Relaxed point defects in BaW2TeO9 (Pnma)

Each is one defect in a periodic cell, named by the atoms that it adds and removes. Nearby atoms may have rearranged, and its site needn't be the most stable one. Unless it was free, the lattice is the bulk crystal's, which may come from another functional.

Ba in place of one Te atom (Ba9O72Te7W16, charge -1, atomic moments summing to 0.8 μB), loosely relaxed in r2SCAN:
104
Lattice="0 11.188 0 0 5.594 -9.883 -14.0329 0 0" pbc="T T T"
O -10.346 8.497 -9.782
O -10.358 16.701 -9.827
O -10.305 11.203 -9.713
O -10.34 14.001 -9.691
W -4.604 6.99 -9.385
Ba -12.484 7.026 -9.293
Ba -12.522 12.561 -9.333
W -4.742 12.593 -9.348
O -8.007 9.8 -9.232
O -8.041 15.39 -9.208
O -13.239 9.778 -8.945
O -13.215 15.41 -8.935
Ba -8.456 6.998 -8.638
O -5.852 11.237 -8.252
O -5.779 5.599 -8.233
O -5.777 8.343 -8.215
O -5.917 13.894 -8.243
O -1.222 8.429 -7.977
O -1.195 11.192 -7.99
O -1.141 14.001 -7.951
O -1.144 5.581 -7.924
Te -8.757 12.576 -7.816
O -3.564 6.962 -7.65
O -3.586 12.628 -7.647
W -6.695 4.235 -7.436
W -6.672 9.741 -7.444
W -13.754 4.185 -7.233
W -13.807 9.803 -7.249
O -10.513 12.457 -7.081
O -10.715 7.097 -7.03
Te -1.849 7.01 -6.885
Te -1.879 12.588 -6.899
O -8.018 8.697 -6.768
O -7.997 5.318 -6.743
O -12.828 11.213 -6.661
O -8.037 11.244 -6.718
O -12.736 13.967 -6.674
O -8.128 13.965 -6.731
O -12.798 5.573 -6.576
O -12.932 8.388 -6.595
O -5.847 4.092 -5.882
O -5.845 9.864 -5.88
O -0.899 4.14 -5.57
O -0.966 9.844 -5.601
W -11.626 6.972 -5.515
Ba -5.473 6.972 -5.501
W -11.694 12.592 -5.461
Ba -5.491 12.587 -5.537
O -3.215 5.522 -5.178
O -3.262 8.455 -5.182
O -3.27 11.165 -5.144
O -3.223 14.004 -5.119
O -10.753 5.703 -4.67
O -10.735 13.863 -4.745
O -11.01 8.461 -4.572
O -10.987 11.152 -4.586
Ba -8.515 4.214 -4.373
W -2.364 4.179 -4.429
Ba -8.496 9.775 -4.408
W -2.41 9.806 -4.448
O -13.16 12.691 -4.374
O -13.216 6.916 -4.33
O -7.818 7.016 -4.023
O -7.884 12.578 -3.987
O -1.276 8.411 -3.278
O -1.234 11.187 -3.268
O -1.23 2.81 -3.188
O -1.277 5.564 -3.216
Te -12.013 9.75 -3.177
O -5.869 5.59 -3.058
O -5.862 2.781 -3.018
Te -12.175 4.199 -2.988
O -5.875 8.409 -3.05
O -5.85 11.213 -3.023
W -0.272 7.003 -2.761
O -3.464 4.196 -2.719
O -3.461 9.79 -2.716
W -0.259 12.57 -2.65
W -7.284 1.395 -2.312
O -10.435 4.22 -2.288
W -7.299 6.994 -2.305
O -10.372 9.751 -2.328
O -12.761 11.212 -2.174
O -12.814 8.4 -2.107
Te -5.178 4.205 -1.956
Te -5.181 9.79 -1.951
O -12.841 2.756 -1.933
O -12.877 5.582 -1.921
O -8.263 5.575 -1.74
O -8.267 8.394 -1.699
O -8.231 2.785 -1.648
O -8.214 11.185 -1.645
O -0.709 7.06 -0.993
O -0.731 1.297 -0.935
O -6.111 6.987 -0.74
O -6.077 1.401 -0.639
Ba -1.554 4.279 -0.59
Ba -1.559 9.714 -0.58
W -9.411 4.271 -0.512
W -9.415 9.719 -0.503
O -3.725 2.736 -0.22
O -3.819 5.664 -0.188
O -3.847 8.357 -0.183
O -3.732 11.245 -0.236

Te in place of one O atom (Ba8O71Te9W16, charge +2), loosely relaxed in r2SCAN:
104
Lattice="0 11.188 0 0 5.594 -9.883 -14.0329 0 0" pbc="T T T"
O -10.344 11.154 -9.767
O -10.34 14.098 -9.618
O -10.037 8.45 -9.476
W -4.613 6.964 -9.395
Ba -12.609 7.087 -9.428
W -4.609 12.545 -9.401
O -7.903 10.015 -9.338
Ba -12.579 12.624 -9.264
O -8.108 15.543 -9.148
O -13.16 9.854 -8.869
O -13.169 15.499 -8.871
Te -8.671 7.325 -8.723
O -5.773 8.456 -8.341
O -5.854 14.019 -8.348
O -5.872 5.669 -8.137
O -5.744 11.258 -8.111
O -1.08 8.354 -8.024
O -1.088 13.99 -7.993
O -1.167 5.57 -7.898
O -1.146 11.147 -7.872
Te -8.886 12.563 -7.891
O -3.575 7.05 -7.684
O -3.546 12.693 -7.701
W -6.712 9.813 -7.624
W -6.755 15.371 -7.594
O -8.262 8.453 -7.261
W -13.752 4.197 -7.191
Te -10.044 5.518 -7.168
W -13.699 9.739 -7.171
O -10.61 12.476 -7.141
Te -1.85 7.025 -6.905
Te -1.835 12.611 -6.898
O -8.193 13.973 -6.857
O -8.15 11.165 -6.844
O -12.685 8.287 -6.711
O -12.785 13.961 -6.651
O -8.192 5.451 -6.566
O -12.793 5.593 -6.466
O -12.811 11.127 -6.455
O -6.117 4.098 -5.933
O -6.245 9.649 -5.92
O -0.939 4.127 -5.581
O -0.932 9.56 -5.596
Ba -5.512 6.916 -5.542
Ba -5.452 12.537 -5.504
W -11.626 12.635 -5.394
W -11.727 6.981 -5.271
O -3.222 5.565 -5.196
O -3.17 11.107 -5.244
O -3.324 14.063 -5.154
O -3.369 8.431 -5.099
O -10.702 8.357 -4.971
O -10.717 2.845 -4.848
O -10.778 11.34 -4.568
W -2.414 4.194 -4.455
W -2.398 9.734 -4.458
Ba -8.579 9.839 -4.426
O -10.86 5.744 -4.328
Ba -8.425 4.097 -4.229
O -13.186 7.206 -4.216
O -13.07 12.762 -4.239
O -7.831 7.119 -3.961
O -7.822 12.591 -3.997
O -1.354 2.723 -3.27
O -1.138 11.094 -3.341
O -1.177 5.513 -3.239
O -1.378 8.324 -3.182
O -5.957 5.543 -3.075
O -5.862 11.161 -3.066
O -5.842 2.759 -3.012
Te -12.248 4.184 -2.939
O -5.792 8.324 -2.903
Te -12.235 9.769 -2.946
O -3.461 4.277 -2.732
O -3.436 9.889 -2.719
W -0.327 12.564 -2.691
W -0.359 6.976 -2.573
W -7.271 1.342 -2.301
W -7.223 7.056 -2.296
O -10.47 9.576 -2.281
O -10.544 3.974 -2.109
Te -5.174 4.193 -1.975
O -12.795 11.272 -1.966
O -12.812 5.692 -1.949
Te -5.121 9.836 -1.911
O -13.068 2.882 -1.825
O -8.338 5.579 -1.79
O -13.041 8.47 -1.81
O -8.246 11.112 -1.753
O -8.21 2.757 -1.63
O -8.198 8.366 -1.549
O -0.879 1.289 -0.99
O -0.897 6.907 -0.881
O -6.058 1.292 -0.686
O -6.085 6.789 -0.657
W -9.31 4.397 -0.632
W -9.458 9.778 -0.551
Ba -1.519 4.135 -0.536
Ba -1.525 9.756 -0.535
O -3.821 8.277 -0.372
O -3.74 2.651 -0.325
O -3.712 5.587 -0.131
O -3.773 11.144 -0.132
O -10.384 11.219 -0.107

Te in place of one O atom (Ba8O71Te9W16, charge +4), loosely relaxed in r2SCAN:
104
Lattice="0 11.188 0 0 5.594 -9.883 -14.0329 0 0" pbc="T T T"
O -10.339 5.56 -9.695
O -10.339 8.445 -9.671
O -10.23 11.138 -9.596
O -10.24 14.056 -9.572
W -4.699 6.993 -9.517
Ba -12.548 6.996 -9.363
Ba -12.431 12.588 -9.413
O -7.947 9.705 -9.22
W -4.394 12.585 -9.154
O -7.954 15.485 -9.209
O -13.152 9.884 -8.93
O -13.154 15.292 -8.932
O -5.74 13.949 -8.25
O -5.725 5.594 -8.241
O -5.727 8.391 -8.246
O -5.736 11.225 -8.246
O -0.99 5.615 -8.03
O -0.992 8.372 -8.035
O -3.448 6.99 -7.95
Te -8.852 12.588 -7.944
Te -8.797 6.99 -7.827
O -1.19 14.056 -7.752
O -1.186 11.118 -7.744
W -6.672 9.809 -7.626
W -6.671 15.365 -7.623
O -3.436 12.586 -7.528
W -13.786 9.914 -7.282
W -13.785 15.257 -7.282
O -10.546 12.58 -7.113
O -10.485 6.986 -6.996
Te -1.809 6.994 -7.029
O -8.132 11.161 -6.907
O -8.135 14.015 -6.907
O -8.041 5.618 -6.764
O -8.049 8.375 -6.776
O -12.691 5.569 -6.596
O -12.693 8.404 -6.602
O -12.78 11.201 -6.572
O -12.783 13.961 -6.582
Te -1.808 12.59 -6.525
O -6.093 4.151 -5.94
O -6.093 9.829 -5.942
O -0.854 4.373 -5.565
W -11.952 6.991 -5.644
Ba -5.487 6.989 -5.611
O -0.854 9.6 -5.564
W -11.59 12.587 -5.401
Ba -5.421 12.584 -5.426
O -3.289 5.514 -5.279
O -3.291 8.47 -5.278
O -3.017 11.182 -5.329
O -3.022 13.989 -5.329
O -10.754 2.763 -4.682
O -10.752 11.231 -4.666
Ba -8.487 4.052 -4.463
W -2.335 4.278 -4.505
O -10.829 5.756 -4.517
O -10.843 8.24 -4.521
W -2.334 9.705 -4.505
Ba -8.489 9.94 -4.472
O -13.236 6.99 -4.367
O -13.054 12.589 -4.258
O -7.848 12.588 -4.015
O -1.221 2.821 -3.295
O -1.214 11.156 -3.293
O -1.351 5.596 -3.247
O -1.356 8.383 -3.246
O -6.07 5.665 -3.131
Te -10.107 7.005 -3.14
O -6.094 8.328 -3.126
O -5.921 2.786 -3.007
Te -12.217 4.154 -2.998
Te -12.217 9.832 -2.996
O -5.907 11.21 -3.004
O -3.545 4.197 -2.881
O -3.547 9.786 -2.879
W -0.297 12.586 -2.685
W -0.365 6.992 -2.609
W -7.402 1.396 -2.278
O -10.489 4.356 -2.214
O -10.485 9.61 -2.214
Te -5.204 4.209 -2.032
O -12.975 5.609 -2.007
W -7.082 6.995 -1.979
O -12.982 8.38 -2.003
Te -5.2 9.785 -2.024
O -12.889 2.789 -1.878
O -12.878 11.201 -1.879
O -8.358 2.816 -1.734
O -8.347 11.152 -1.743
O -8.214 5.623 -1.606
O -8.216 8.346 -1.561
O -0.875 1.394 -0.993
O -0.891 6.986 -0.919
O -6.246 1.401 -0.647
Ba -1.548 4.112 -0.614
O -5.957 6.983 -0.624
Ba -1.549 9.867 -0.61
O -3.932 2.756 -0.478
W -9.419 4.168 -0.455
O -3.942 11.223 -0.482
W -9.42 9.822 -0.449
O -3.658 5.655 -0.112
O -3.662 8.327 -0.118

Te in place of one O atom (Ba8O71Te9W16, charge +6), loosely relaxed in r2SCAN:
104
Lattice="0 11.188 0 0 5.594 -9.883 -14.0329 0 0" pbc="T T T"
O -10.318 11.141 -9.799
O -9.966 8.359 -9.543
O -10.342 14.738 -9.536
W -4.685 6.874 -9.364
Ba -12.681 7.143 -9.402
W -4.599 12.521 -9.365
Ba -12.394 12.743 -9.45
O -7.789 15.379 -9.403
O -7.939 10.007 -9.231
O -13.276 15.371 -8.994
O -13.076 9.929 -8.838
Te -8.731 7.118 -8.434
O -5.855 8.373 -8.322
O -5.786 13.956 -8.182
O -5.861 5.65 -8.075
O -1.056 8.463 -8.057
O -5.719 11.186 -8.098
O -0.979 5.76 -7.956
O -10.501 6.525 -7.905
Te -8.873 12.498 -7.935
O -1.122 11.199 -7.776
O -1.366 14.217 -7.834
O -3.535 7.115 -7.747
W -6.718 9.786 -7.617
O -3.552 12.574 -7.633
W -6.759 15.325 -7.58
O -10.641 12.506 -7.283
W -13.887 15.314 -7.332
W -13.841 9.997 -7.248
O -8.456 5.387 -7.099
O -8.35 8.383 -7.127
Te -10.436 4.77 -6.968
Te -1.815 7.131 -6.952
O -8.284 14.018 -6.96
O -8.137 11.189 -6.803
O -12.514 5.446 -6.718
O -12.751 8.256 -6.74
Te -1.976 12.745 -6.655
O -12.924 13.906 -6.749
O -12.784 11.164 -6.385
O -6.289 4.155 -5.866
O -6.265 9.629 -5.907
O -0.861 4.4 -5.569
Ba -5.461 6.949 -5.566
O -0.899 9.526 -5.587
W -11.968 7.144 -5.532
W -11.606 12.671 -5.482
O -10.491 5.801 -5.355
Ba -5.463 12.495 -5.449
O -3.12 14.114 -5.393
O -3.035 11.214 -5.292
O -10.731 3.037 -5.192
O -3.38 8.532 -5.154
O -3.236 5.613 -5.04
O -10.936 8.284 -4.714
O -10.607 11.492 -4.684
Ba -8.609 9.679 -4.513
W -2.363 9.764 -4.475
W -2.315 4.267 -4.445
O -13.219 6.866 -4.329
Ba -8.442 4.092 -4.192
O -12.902 12.823 -4.195
O -7.779 6.957 -3.97
O -7.885 12.589 -3.928
O -1.257 2.709 -3.438
O -1.054 11.081 -3.364
O -1.378 8.303 -3.237
O -1.211 5.49 -3.135
O -5.837 5.465 -2.987
Te -12.188 9.9 -2.989
O -6.155 10.961 -2.995
O -5.737 2.517 -2.877
Te -12.227 4.218 -2.898
O -5.8 8.243 -2.925
O -3.489 9.965 -2.796
O -3.427 4.036 -2.746
W -0.293 12.578 -2.711
W -0.355 6.995 -2.555
W -7.037 6.739 -2.37
W -7.307 1.349 -2.257
O -10.489 3.999 -2.161
O -10.466 9.759 -2.244
O -12.973 8.442 -2.034
O -12.811 5.718 -1.915
Te -5.153 9.731 -1.935
O -12.803 11.318 -1.905
O -13.088 2.948 -1.823
Te -5.022 3.925 -1.793
O -8.243 5.491 -1.739
O -8.309 8.217 -1.655
O -8.104 2.83 -1.623
O -8.552 11.311 -1.512
O -0.957 1.375 -1.064
O -0.859 6.997 -0.866
W -9.07 9.593 -0.794
O -6.129 1.12 -0.621
Ba -1.533 4.16 -0.559
O -6.105 6.901 -0.592
Ba -1.564 9.806 -0.623
O -3.917 2.613 -0.452
W -9.316 4.277 -0.545
O -3.746 8.233 -0.271
O -3.791 5.537 -0.195
O -3.78 11.106 -0.061

Te in place of one O atom (Ba8O71Te9W16, charge -2), loosely relaxed in r2SCAN:
104
Lattice="0 11.188 0 0 5.594 -9.883 -14.0329 0 0" pbc="T T T"
O -10.296 11.185 -9.753
O -10.309 14.185 -9.59
W -4.569 6.969 -9.45
Ba -12.526 7.106 -9.436
O -10.188 8.494 -9.441
W -4.609 12.597 -9.419
O -7.911 9.934 -9.286
Ba -12.537 12.569 -9.29
O -7.975 15.562 -9.2
O -13.172 9.765 -8.913
O -13.186 15.514 -8.804
O -5.455 5.31 -8.432
O -5.64 11.061 -8.275
O -5.887 13.759 -8.255
Te -8.502 6.982 -8.154
O -5.895 8.242 -8.221
O -1.134 8.361 -7.973
O -1.166 13.974 -7.976
O -1.234 5.532 -7.881
O -1.112 11.156 -7.911
Te -8.845 12.662 -7.926
O -3.58 7.029 -7.683
W -6.723 9.765 -7.67
O -3.544 12.596 -7.685
W -6.61 15.349 -7.667
W -13.848 4.126 -7.161
Te -10.528 5.53 -7.199
W -13.721 9.74 -7.171
O -10.557 12.543 -7.166
O -8.315 8.513 -7.042
O -7.512 5.845 -6.925
Te -1.87 7.001 -6.88
O -8.027 11.302 -6.873
Te -1.854 12.55 -6.865
O -8.221 14.13 -6.906
O -12.847 13.876 -6.664
O -12.793 8.263 -6.586
O -12.719 11.113 -6.57
O -13.043 5.459 -6.224
O -6.058 4.05 -5.974
O -6.219 9.724 -5.947
O -1.076 3.987 -5.569
O -0.878 9.692 -5.576
Ba -5.499 12.496 -5.569
Ba -5.453 7.005 -5.471
W -11.652 12.59 -5.424
W -11.799 7.016 -5.305
O -3.296 5.498 -5.17
O -3.254 8.464 -5.158
O -3.13 11.173 -5.236
O -10.617 8.253 -5.027
O -3.419 13.987 -5.048
O -10.784 2.812 -4.819
O -10.738 11.293 -4.663
W -2.484 4.132 -4.41
Ba -8.618 4.322 -4.428
Ba -8.546 9.79 -4.446
W -2.337 9.777 -4.421
O -13.089 12.615 -4.286
O -11.089 5.712 -4.052
O -13.248 7.224 -4.118
O -7.836 7.055 -3.999
O -7.878 12.711 -4.019
O -1.287 5.559 -3.268
O -1.141 11.143 -3.273
O -1.33 2.77 -3.209
O -1.395 8.41 -3.157
O -5.877 5.599 -3.082
O -5.869 11.25 -3.144
O -5.869 2.808 -2.964
Te -12.189 4.301 -3.043
O -5.895 8.438 -3.024
Te -12.237 9.739 -2.915
O -3.494 9.895 -2.751
O -3.481 4.217 -2.661
W -0.392 6.979 -2.612
W -0.277 12.626 -2.613
W -7.299 1.418 -2.34
W -7.3 6.971 -2.283
O -10.453 9.555 -2.308
O -10.536 4.005 -2.13
Te -5.202 9.879 -2.011
O -12.96 2.743 -1.93
Te -5.203 4.245 -1.924
O -12.946 5.584 -1.864
O -12.811 11.216 -1.909
O -8.284 5.537 -1.778
O -13.026 8.464 -1.764
O -8.178 11.098 -1.839
O -8.266 2.737 -1.587
O -8.233 8.353 -1.581
O -0.872 1.317 -0.931
O -0.883 6.956 -0.868
O -6.031 1.298 -0.705
O -6.048 6.9 -0.735
Ba -1.483 9.748 -0.572
W -9.385 9.81 -0.582
W -9.43 4.201 -0.491
Ba -1.484 4.197 -0.536
O -3.556 11.382 -0.357
O -3.673 5.694 -0.256
O -3.832 2.849 -0.193
O -3.821 8.422 -0.215
O -10.279 11.271 -0.241

Te in place of one O atom (Ba8O71Te9W16, charge +3, atomic moments summing to 0.7 μB), loosely relaxed in r2SCAN:
104
Lattice="0 11.188 0 0 5.594 -9.883 -14.0329 0 0" pbc="T T T"
O -10.302 5.502 -9.7
O -10.34 11.141 -9.735
O -10.263 13.996 -9.676
O -10.006 8.448 -9.539
W -4.635 6.97 -9.39
Ba -12.543 7.09 -9.421
W -4.624 12.553 -9.396
O -7.892 10.069 -9.293
Ba -12.519 12.644 -9.279
O -7.977 15.359 -9.252
O -13.184 9.873 -8.877
O -13.179 15.431 -8.89
Te -8.735 7.297 -8.527
O -5.779 8.465 -8.302
O -5.771 14.028 -8.26
O -5.895 5.688 -8.135
O -5.758 11.289 -8.094
O -1.032 8.32 -8.016
O -1.154 13.984 -7.954
O -1.207 5.527 -7.904
Te -8.865 12.542 -7.868
O -1.187 11.113 -7.78
O -3.572 7.064 -7.675
O -3.553 12.641 -7.656
W -6.691 9.833 -7.578
W -6.754 15.37 -7.611
W -13.802 4.157 -7.219
O -8.285 8.551 -7.181
W -13.832 9.863 -7.221
Te -10.314 5.19 -7.116
O -10.609 12.51 -7.137
O -8.372 5.467 -6.943
Te -1.853 7 -6.91
O -8.19 13.986 -6.86
O -12.649 8.291 -6.751
O -8.134 11.193 -6.77
Te -1.904 12.66 -6.796
O -12.814 13.939 -6.64
O -12.854 5.576 -6.539
O -12.829 11.125 -6.469
O -6.227 4.192 -5.906
O -6.198 9.683 -5.883
O -0.891 9.521 -5.564
O -0.918 4.136 -5.543
Ba -5.473 6.935 -5.531
W -11.892 7.172 -5.465
Ba -5.469 12.553 -5.473
W -11.615 12.644 -5.392
O -3.118 11.102 -5.269
O -3.203 5.565 -5.187
O -10.617 5.724 -5.217
O -3.269 14.053 -5.202
O -3.338 8.427 -5.09
O -10.707 2.835 -4.813
O -10.816 8.343 -4.758
O -10.778 11.311 -4.617
W -2.399 4.199 -4.438
W -2.382 9.727 -4.438
Ba -8.559 9.831 -4.385
Ba -8.41 4.138 -4.244
O -13.143 7.019 -4.229
O -13.054 12.74 -4.221
O -7.797 7.058 -4.015
O -7.846 12.603 -3.975
O -1.333 2.731 -3.263
O -1.128 11.095 -3.32
O -1.181 5.517 -3.192
O -1.327 8.324 -3.18
O -5.925 5.543 -3.053
O -5.921 11.131 -3.051
O -5.822 2.741 -3.02
O -5.764 8.306 -2.951
Te -12.222 4.225 -2.908
Te -12.229 9.809 -2.933
O -3.461 4.241 -2.738
O -3.435 9.898 -2.734
W -0.314 12.566 -2.684
W -0.356 6.973 -2.508
W -7.297 1.378 -2.279
W -7.229 7.033 -2.329
O -10.495 4.092 -2.167
O -10.488 9.696 -2.227
Te -5.174 4.169 -1.965
O -12.83 5.696 -1.883
O -12.989 8.422 -1.856
Te -5.141 9.804 -1.938
O -12.805 11.277 -1.913
O -13.019 2.899 -1.849
O -8.318 5.621 -1.767
O -8.173 2.842 -1.653
O -8.199 8.421 -1.698
O -8.308 11.194 -1.687
O -0.85 1.332 -0.978
O -0.922 6.926 -0.837
O -6.068 1.318 -0.682
O -6.091 6.876 -0.651
Ba -1.56 4.113 -0.563
W -9.285 4.376 -0.568
W -9.396 9.727 -0.541
Ba -1.554 9.795 -0.525
O -3.751 2.656 -0.313
O -3.776 8.272 -0.317
O -3.75 5.578 -0.132
O -3.794 11.151 -0.114

Te in place of one O atom (Ba8O71Te9W16, charge +5, atomic moments summing to 0.7 μB), loosely relaxed in r2SCAN:
104
Lattice="0 11.188 0 0 5.594 -9.883 -14.0329 0 0" pbc="T T T"
O -10.327 5.524 -9.693
O -10.321 8.497 -9.655
O -10.195 11.196 -9.691
O -10.213 14.013 -9.643
W -4.727 6.992 -9.511
Ba -12.529 7 -9.377
Ba -12.43 12.587 -9.364
O -7.92 9.763 -9.264
O -7.936 15.446 -9.239
W -4.391 12.584 -9.121
O -13.171 9.895 -8.938
O -13.172 15.279 -8.939
O -5.739 5.593 -8.24
O -5.74 8.388 -8.248
O -5.712 11.224 -8.2
O -5.724 13.946 -8.207
O -0.986 5.615 -8.023
O -3.449 6.979 -7.968
O -0.994 8.372 -8.028
Te -8.845 12.588 -7.943
Te -8.798 6.989 -7.818
O -1.199 11.122 -7.738
O -1.204 14.054 -7.744
W -6.671 9.815 -7.61
W -6.672 15.358 -7.604
O -3.425 12.587 -7.51
W -13.81 9.93 -7.292
W -13.806 15.241 -7.29
O -10.542 12.576 -7.115
Te -1.817 6.992 -7.029
O -10.459 6.987 -6.923
O -8.132 11.154 -6.906
O -8.141 14.024 -6.907
O -8.044 5.618 -6.762
O -8.056 8.382 -6.784
O -12.679 5.563 -6.622
O -12.685 8.406 -6.631
O -12.786 11.202 -6.576
O -12.789 13.955 -6.587
Te -1.806 12.592 -6.492
O -6.096 4.162 -5.923
O -6.094 9.814 -5.929
W -11.998 6.99 -5.689
O -0.841 4.378 -5.558
Ba -5.449 6.985 -5.626
O -0.842 9.593 -5.557
W -11.596 12.584 -5.405
Ba -5.412 12.583 -5.407
O -3.271 5.515 -5.261
O -3.275 8.469 -5.264
O -3 11.182 -5.324
O -3.006 13.991 -5.328
O -10.763 2.767 -4.685
O -10.761 11.225 -4.663
W -2.32 4.277 -4.491
W -2.319 9.704 -4.493
Ba -8.496 9.936 -4.451
Ba -8.498 4.053 -4.441
O -10.879 5.778 -4.435
O -13.281 6.991 -4.424
O -10.895 8.224 -4.446
O -13.049 12.588 -4.25
O -7.835 12.585 -4.025
O -1.216 2.816 -3.291
O -1.207 11.152 -3.285
O -1.331 5.582 -3.222
O -1.341 8.39 -3.223
O -5.986 5.696 -3.116
O -6.041 8.287 -3.126
O -5.925 2.792 -3.001
Te -12.227 4.114 -3.025
Te -10.361 7.012 -3.021
Te -12.227 9.876 -3.023
O -5.903 11.209 -2.988
O -3.524 4.174 -2.869
O -3.531 9.796 -2.868
W -0.301 12.584 -2.67
W -0.353 6.991 -2.603
W -7.407 1.397 -2.285
O -10.509 4.372 -2.237
O -10.505 9.581 -2.235
O -12.898 5.655 -2.073
O -12.909 8.338 -2.071
Te -5.182 4.198 -2.018
W -7.006 7.002 -1.973
Te -5.173 9.806 -1.997
O -12.896 2.792 -1.862
O -12.879 11.203 -1.86
O -8.375 2.817 -1.755
O -8.216 5.639 -1.814
O -8.362 11.153 -1.762
O -8.217 8.34 -1.72
O -0.884 1.392 -0.982
O -0.853 6.986 -0.909
O -6.271 1.406 -0.643
Ba -1.571 4.107 -0.603
Ba -1.572 9.871 -0.596
O -3.954 2.747 -0.481
W -9.393 4.187 -0.488
O -6.024 6.977 -0.525
W -9.397 9.808 -0.474
O -3.989 11.213 -0.501
O -3.676 5.658 -0.105
O -3.685 8.326 -0.11

Te in place of one O atom (Ba8O71Te9W16, charge -1, atomic moments summing to 0.9 μB), loosely relaxed in r2SCAN:
104
Lattice="0 11.188 0 0 5.594 -9.883 -14.0329 0 0" pbc="T T T"
O -10.308 11.184 -9.753
O -10.309 14.201 -9.576
W -4.566 6.975 -9.455
Ba -12.53 7.098 -9.444
O -10.197 8.499 -9.431
W -4.596 12.585 -9.434
O -7.918 9.942 -9.286
Ba -12.531 12.598 -9.293
O -7.982 15.578 -9.202
O -13.182 9.781 -8.899
O -13.194 15.527 -8.794
O -5.457 5.317 -8.429
O -5.635 11.054 -8.279
O -5.894 13.772 -8.276
O -5.9 8.241 -8.229
Te -8.501 6.974 -8.142
O -1.118 8.351 -7.982
O -1.157 13.96 -8.005
O -1.249 5.52 -7.873
O -1.131 11.144 -7.88
Te -8.844 12.661 -7.921
O -3.582 7.049 -7.688
W -6.721 9.762 -7.671
O -3.564 12.605 -7.69
W -6.599 15.346 -7.668
Te -10.536 5.534 -7.205
W -13.711 9.733 -7.173
O -10.556 12.544 -7.152
W -13.847 4.136 -7.148
O -8.312 8.513 -7.042
O -7.517 5.836 -6.919
Te -1.873 7.001 -6.885
O -8.022 11.302 -6.872
Te -1.862 12.576 -6.885
O -8.205 14.126 -6.904
O -12.852 13.881 -6.663
O -12.782 8.267 -6.606
O -12.731 11.105 -6.548
O -13.052 5.464 -6.213
O -6.032 4.063 -5.988
O -6.213 9.719 -5.953
O -1.087 3.966 -5.578
O -0.888 9.665 -5.568
Ba -5.519 12.496 -5.568
Ba -5.453 7.002 -5.475
W -11.646 12.599 -5.417
W -11.768 7.016 -5.278
O -3.29 5.499 -5.182
O -3.155 11.143 -5.241
O -3.261 8.453 -5.136
O -10.626 8.289 -5.012
O -3.434 13.986 -5.046
O -10.792 2.825 -4.811
O -10.74 11.308 -4.643
W -2.495 4.129 -4.414
Ba -8.614 4.313 -4.432
Ba -8.541 9.811 -4.447
W -2.351 9.781 -4.428
O -13.092 12.628 -4.286
O -11.062 5.729 -4.062
O -13.249 7.224 -4.122
O -7.854 7.061 -3.989
O -7.877 12.709 -4.013
O -1.272 5.549 -3.27
O -1.144 11.135 -3.286
O -1.343 2.756 -3.217
O -5.881 5.608 -3.079
O -1.4 8.394 -3.144
O -5.867 11.238 -3.147
O -5.874 2.811 -2.972
Te -12.19 4.286 -3.025
O -5.881 8.419 -3.01
Te -12.227 9.738 -2.914
O -3.482 9.893 -2.755
O -3.484 4.23 -2.668
W -0.39 6.975 -2.613
W -0.283 12.617 -2.631
W -7.302 1.416 -2.332
W -7.305 6.972 -2.29
O -10.445 9.545 -2.299
O -10.529 4.003 -2.129
Te -5.196 9.874 -2.012
O -12.977 2.771 -1.926
Te -5.208 4.243 -1.931
O -12.927 5.6 -1.875
O -12.805 11.222 -1.918
O -8.277 5.541 -1.771
O -13.03 8.467 -1.763
O -8.179 11.094 -1.84
O -8.267 2.733 -1.577
O -8.222 8.347 -1.568
O -0.866 1.315 -0.945
O -0.882 6.932 -0.878
O -6.027 1.295 -0.713
O -6.037 6.885 -0.723
W -9.385 9.82 -0.578
Ba -1.476 9.753 -0.571
W -9.437 4.199 -0.48
Ba -1.485 4.177 -0.547
O -3.649 5.697 -0.263
O -10.279 11.276 -0.251
O -3.553 11.381 -0.349
O -3.833 2.852 -0.208
O -3.802 8.401 -0.23
